Relaxed structures: Fd-3m LaRh2(110) on Pm-3m SrHg(110)

1 cell of LaRh2(110) on 2 of SrHg(110), with [1-10] along [1-10]; the film is strained by +3.5% and +3.5% in the plane and −3.2% along its normal. The learned potential PET-MAD placed the film on the substrate, for up to three pairs of terminations. DFT then relaxed up to 6 Å on each side of the interface, with the rest of the substrate held and the rest of the film rigid, and the same atoms of each slab alone.

The interface (10 Hg, 10 La, 20 Rh and 10 Sr atoms), relaxed in r2SCAN+rVV10:
50
Lattice="0 5.5842 0 -7.8972 0 0 0 0 38.4" pbc="T T F"
Sr -3.952 5.582 6.688
Sr -0.003 5.582 6.688
Hg -5.931 2.789 6.864
Hg -1.982 2.789 6.864
Hg -5.924 0.002 9.456
Hg -1.975 0.002 9.456
Sr -3.949 2.791 9.548
Sr 0 2.791 9.548
Sr -3.949 0 12.302
Sr 0 0 12.302
Hg -5.923 2.792 12.302
Hg -1.974 2.792 12.302
Sr 0 2.795 14.99
Hg -5.822 0.013 15.09
Sr -3.948 2.794 15.064
Hg -2.075 5.574 15.092
Sr 0.001 0.011 17.72
Hg -5.968 2.782 17.73
Hg -1.926 2.829 17.731
Sr -3.948 0.013 18.219
Rh -6.044 4.266 19.945
Rh -1.857 1.355 19.951
La -6.779 1.452 21.029
La -1.125 4.187 21.038
Rh -3.955 2.818 21.219
Rh -3.956 0.026 21.298
Rh -1.998 1.445 22.51
Rh -5.917 4.192 22.507
Rh -0.007 0.029 23.723
Rh -0.011 2.82 23.746
La -4.93 1.425 23.794
La -2.987 4.217 23.791
Rh -1.982 1.424 25.075
Rh -5.934 4.219 25.074
Rh -3.958 0.031 26.381
La -6.961 1.427 26.382
Rh -3.955 2.825 26.382
La -0.957 4.217 26.385
Rh -1.955 1.411 27.729
Rh -5.961 4.206 27.73
La -3.027 4.17 28.846
La -4.901 1.377 28.863
Rh -0.016 0.041 29.046
Rh -0.038 2.869 29.044
Rh -1.934 1.446 30.355
Rh -5.986 4.226 30.362
Rh -4.03 0.136 31.312
Rh -3.899 2.902 31.311
La -6.781 1.7 31.486
La -1.432 4.493 31.63

The strained slab of Fd-3m LaRh2(110) alone (10 La and 20 Rh atoms), relaxed in r2SCAN+rVV10:
30
Lattice="0 5.5842 0 -7.8972 0 0 0 0 25.6" pbc="T T F"
Rh -1.859 1.432 6.998
Rh -6.047 4.233 6.995
La -6.773 1.424 7.761
La -1.135 4.218 7.767
Rh -3.955 0.028 8.273
Rh -3.957 2.821 8.27
Rh -1.947 1.427 9.495
Rh -5.965 4.217 9.494
Rh -0.01 0.028 10.694
La -4.96 1.424 10.698
Rh -0.008 2.821 10.696
La -2.954 4.215 10.696
Rh -1.982 1.423 12.053
Rh -5.934 4.218 12.052
Rh -3.958 0.03 13.359
La -6.961 1.426 13.36
Rh -3.955 2.824 13.36
La -0.957 4.216 13.363
Rh -1.955 1.41 14.707
Rh -5.961 4.205 14.708
La -4.901 1.376 15.841
La -3.027 4.169 15.824
Rh -0.015 0.04 16.024
Rh -0.038 2.868 16.022
Rh -1.934 1.445 17.333
Rh -5.986 4.225 17.34
Rh -4.03 0.135 18.29
Rh -3.899 2.901 18.288
La -6.78 1.699 18.464
La -1.432 4.492 18.608

The interface (10 Hg, 10 La, 20 Rh and 10 Sr atoms), relaxed in r2SCAN+rVV10:
50
Lattice="0 5.5842 0 -7.8972 0 0 0 0 40.32" pbc="T T F"
Sr -3.952 5.582 7.451
Sr -0.003 5.582 7.451
Hg -5.931 2.789 7.627
Hg -1.982 2.789 7.627
Hg -5.924 0.002 10.219
Hg -1.975 0.002 10.219
Sr -3.949 2.791 10.311
Sr 0 2.791 10.311
Sr -3.949 0 13.065
Sr 0 0 13.065
Hg -5.923 2.792 13.065
Hg -1.974 2.792 13.065
Hg -2.015 0.003 15.744
Sr -3.865 2.794 15.775
Sr -0.016 2.794 15.8
Hg -5.893 0.003 15.865
Hg -5.808 2.792 18.265
Sr -0.235 0.003 18.506
Sr -3.957 0.004 18.758
Hg -2.239 2.796 18.805
Rh -7.705 2.798 20.112
Rh -1.887 1.387 21.292
Rh -1.887 4.215 21.289
La -4.733 2.799 21.372
La -6.929 0.009 21.629
Rh -3.936 0.008 22.451
Rh -0.04 2.804 22.648
Rh -5.913 1.424 23.921
Rh -5.913 4.181 23.923
La -1.116 0.01 24.026
La -2.903 2.803 23.972
Rh -3.947 0.011 25.186
Rh -7.893 2.799 25.207
La -6.852 0.009 26.518
Rh -1.956 1.407 26.515
La -4.959 2.804 26.516
Rh -1.953 4.201 26.516
Rh -7.857 2.801 27.789
Rh -3.946 0.007 27.866
La -0.933 0.008 29.131
La -2.948 2.799 29.079
Rh -5.958 1.376 29.194
Rh -5.957 4.234 29.191
Rh -0.027 2.797 30.35
Rh -3.987 0.011 30.487
Rh -2.019 1.434 31.532
Rh -2.015 4.185 31.525
La -5.101 2.83 31.682
La -7.604 0.033 32.369
Rh -7.844 2.843 32.851

The strained slab of Fd-3m LaRh2(110) alone (10 La and 20 Rh atoms), relaxed in r2SCAN+rVV10:
30
Lattice="0 5.5842 0 -7.8972 0 0 0 0 25.92" pbc="T T F"
Rh -7.774 2.853 6.605
La -7.551 0.024 7.182
La -5.073 2.827 7.789
Rh -1.96 1.438 7.973
Rh -1.964 4.198 7.979
Rh -3.988 0.026 9.006
Rh -7.87 2.817 9.134
Rh -5.916 1.41 10.308
Rh -5.915 4.225 10.309
La -0.926 0.024 10.384
La -2.954 2.815 10.381
Rh -3.954 0.023 11.645
Rh -7.879 2.815 11.672
La -6.84 0.021 12.968
Rh -1.944 1.42 12.964
La -4.946 2.816 12.965
Rh -1.94 4.213 12.965
Rh -7.844 2.813 14.238
Rh -3.933 0.019 14.316
La -2.936 2.811 15.528
La -0.92 0.021 15.58
Rh -5.946 1.388 15.643
Rh -5.945 4.247 15.64
Rh -0.014 2.809 16.799
Rh -3.975 0.023 16.936
Rh -2.007 1.446 17.981
Rh -2.003 4.197 17.974
La -5.089 2.842 18.131
La -7.592 0.045 18.818
Rh -7.831 2.856 19.3

The interface (10 Hg, 10 La, 20 Rh and 10 Sr atoms), relaxed in r2SCAN+rVV10:
50
Lattice="0 5.5842 0 -7.8972 0 0 0 0 38.4" pbc="T T F"
Sr -3.952 5.582 6.632
Sr -0.003 5.582 6.632
Hg -5.931 2.789 6.808
Hg -1.982 2.789 6.808
Hg -5.924 0.002 9.4
Hg -1.975 0.002 9.4
Sr -3.949 2.791 9.492
Sr 0 2.791 9.492
Sr -3.949 0 12.245
Sr 0 0 12.245
Hg -5.923 2.792 12.245
Hg -1.974 2.792 12.245
Hg -5.852 0 14.87
Hg -2.045 0 14.933
Sr -7.89 2.793 14.944
Sr -3.952 2.792 15.083
Sr -7.771 0.001 17.501
Sr -4.115 0.001 17.781
Hg -6.004 2.793 17.801
Hg -1.153 2.793 18.573
Rh -6.679 1.38 20.165
Rh -6.678 4.207 20.165
La -3.848 2.793 20.368
La -1.583 0.001 20.545
Rh -4.717 0.002 21.339
Rh -0.75 2.794 21.437
Rh -2.748 1.41 22.794
La -5.8 2.795 22.837
Rh -2.748 4.18 22.794
La -7.554 0.003 22.959
Rh -4.745 0.002 24.01
Rh -0.755 2.795 24.049
La -1.808 0.003 25.382
Rh -6.7 1.401 25.382
La -3.702 2.793 25.385
Rh -6.703 4.191 25.381
Rh -4.731 0.003 26.683
Rh -0.778 2.792 26.685
La -7.719 0.004 28.039
La -5.697 2.797 28.037
Rh -2.751 1.398 28.06
Rh -2.752 4.193 28.059
Rh -4.651 0.002 29.284
Rh -0.857 2.796 29.292
Rh -6.702 1.398 30.505
Rh -6.7 4.186 30.505
La -1.586 0.006 31.016
La -3.925 2.797 31.01
Rh -4.695 0.008 31.74
Rh -0.798 2.796 31.749

The strained slab of Fd-3m LaRh2(110) alone (10 La and 20 Rh atoms), relaxed in r2SCAN+rVV10:
30
Lattice="0 5.5842 0 -7.8972 0 0 0 0 25.6" pbc="T T F"
La -1.491 0.365 7.07
La -3.966 3.157 7.055
Rh -6.551 1.596 7.324
Rh -6.775 4.384 7.329
Rh -4.601 0.041 8.239
Rh -0.832 2.83 8.243
Rh -2.715 1.414 9.548
Rh -2.707 4.217 9.544
La -5.717 2.765 9.741
La -7.606 5.557 9.74
Rh -4.663 0.003 10.873
Rh -0.77 2.796 10.874
Rh -6.66 1.394 12.223
La -3.662 2.786 12.226
Rh -6.663 4.185 12.222
La -1.768 5.581 12.223
Rh -0.738 2.785 13.526
Rh -4.69 5.581 13.524
Rh -2.711 1.391 14.901
La -5.657 2.791 14.878
Rh -2.712 4.186 14.9
La -7.678 5.581 14.88
Rh -0.816 2.789 16.133
Rh -4.611 5.579 16.125
Rh -6.662 1.391 17.346
Rh -6.66 4.179 17.346
La -3.885 2.79 17.851
La -1.546 5.583 17.857
Rh -4.655 0.002 18.581
Rh -0.758 2.789 18.59
